Relaxed structures: Fd-3m MgAl2O4(111) on Pnma SrCO3(001)

2 cells of MgAl2O4(111) on 2 of SrCO3(001), with [1-10] along [100]; the film is strained by +3.8% and +3.5% in the plane and −1.5% along its normal. The learned potential PET-MAD placed the film on the substrate, for up to three pairs of terminations. DFT then relaxed up to 6 Å on each side of the interface, with the rest of the substrate held and the rest of the film rigid, and the same atoms of each slab alone.

The strained slab of Fd-3m MgAl2O4(111) alone (32 Al, 16 Mg and 64 O atoms), relaxed in r2SCAN+rVV10:
112
Lattice="0 5.9142 0 -10.2148 0 0 0 0 30.72" pbc="T T F"
Al -2.658 1.104 6.599
Mg -6.158 1.094 6.927
Mg -0.835 4.059 6.956
O -1.941 2.53 7.102
O -1.902 5.616 7.119
O -4.24 1.086 7.2
O -9.488 1.096 7.519
O -6.934 2.652 7.495
O -4.37 4.062 7.524
O -6.936 5.451 7.494
O -9.339 4.052 7.556
Al -6.133 4.053 8.323
Al -8.551 2.59 8.369
Al -8.549 5.514 8.371
Al -3.583 2.704 8.493
Al -3.594 5.426 8.496
Al -0.744 1.086 8.572
O -2.613 1.106 9.201
O -7.709 4.053 9.448
O -2.763 4.064 9.501
O -7.989 1.097 9.581
O -0.039 2.395 9.605
O -5.031 2.722 9.607
O -5.036 5.396 9.61
O -0.033 5.705 9.611
Mg -6.1 1.103 10.141
Mg -0.875 4.051 10.183
Al -9.413 1.098 10.785
Al -4.381 4.059 10.803
Mg -2.63 1.1 11.318
Mg -7.744 4.057 11.366
O -0.731 1.101 11.992
O -8.692 2.407 11.991
O -3.582 2.749 11.992
O -5.839 4.059 11.992
O -3.585 5.364 11.991
O -8.69 5.706 11.992
O -6.038 1.1 12.095
O -0.93 4.057 12.095
Al -7.741 1.099 13.071
Al -5.188 2.579 13.069
Al -0.078 2.579 13.07
Al -2.633 4.056 13.071
Al -5.185 5.536 13.07
Al -0.08 5.536 13.069
O -9.443 1.099 14.045
O -4.335 4.056 14.045
O -4.534 1.1 14.148
O -6.79 2.408 14.148
O -1.68 2.75 14.149
O -9.641 4.057 14.148
O -1.683 5.365 14.148
O -6.787 5.707 14.149
Mg -2.63 1.1 14.742
Mg -7.738 4.057 14.742
Al -6.037 1.1 15.363
Al -0.93 4.058 15.363
Mg -9.444 1.1 15.985
Mg -4.336 4.057 15.985
O -7.541 1.101 16.578
O -5.287 2.407 16.578
O -0.177 2.749 16.579
O -2.434 4.059 16.578
O -0.18 5.364 16.578
O -5.285 5.706 16.579
O -2.633 1.1 16.682
O -7.74 4.057 16.682
Al -4.336 1.099 17.657
Al -6.888 2.579 17.657
Al -1.783 2.579 17.656
Al -9.443 4.056 17.657
Al -6.89 5.536 17.656
Al -1.78 5.536 17.657
O -6.038 1.099 18.632
O -0.93 4.056 18.632
O -1.129 1.1 18.734
O -3.385 2.408 18.735
O -8.49 2.75 18.736
O -6.236 4.057 18.734
O -8.492 5.365 18.735
O -3.382 5.707 18.736
Mg -9.437 1.1 19.36
Mg -4.336 4.057 19.409
Al -2.589 1.103 19.925
Al -7.767 4.057 19.947
Mg -6.094 1.097 20.55
Mg -0.872 4.06 20.592
O -1.939 2.446 21.105
O -6.93 2.754 21.116
O -9.201 4.055 21.135
O -6.928 5.354 21.116
O -1.937 5.677 21.11
O -4.205 1.104 21.217
O -9.481 1.096 21.272
O -4.35 4.062 21.515
Al -3.379 2.469 22.225
Al -6.223 4.052 22.167
Al -3.386 5.656 22.224
Al -0.842 1.096 22.402
Al -8.646 2.561 22.352
Al -8.646 5.546 22.355
O -7.86 1.097 23.162
O -2.601 1.102 23.189
O -0.044 2.498 23.219
O -7.719 4.054 23.192
O -0.048 5.606 23.22
O -2.725 4.05 23.541
O -5.075 2.659 23.614
O -5.062 5.475 23.626
Mg -6.151 1.106 23.772
Mg -0.81 4.051 23.832
Al -4.313 4.062 24.14
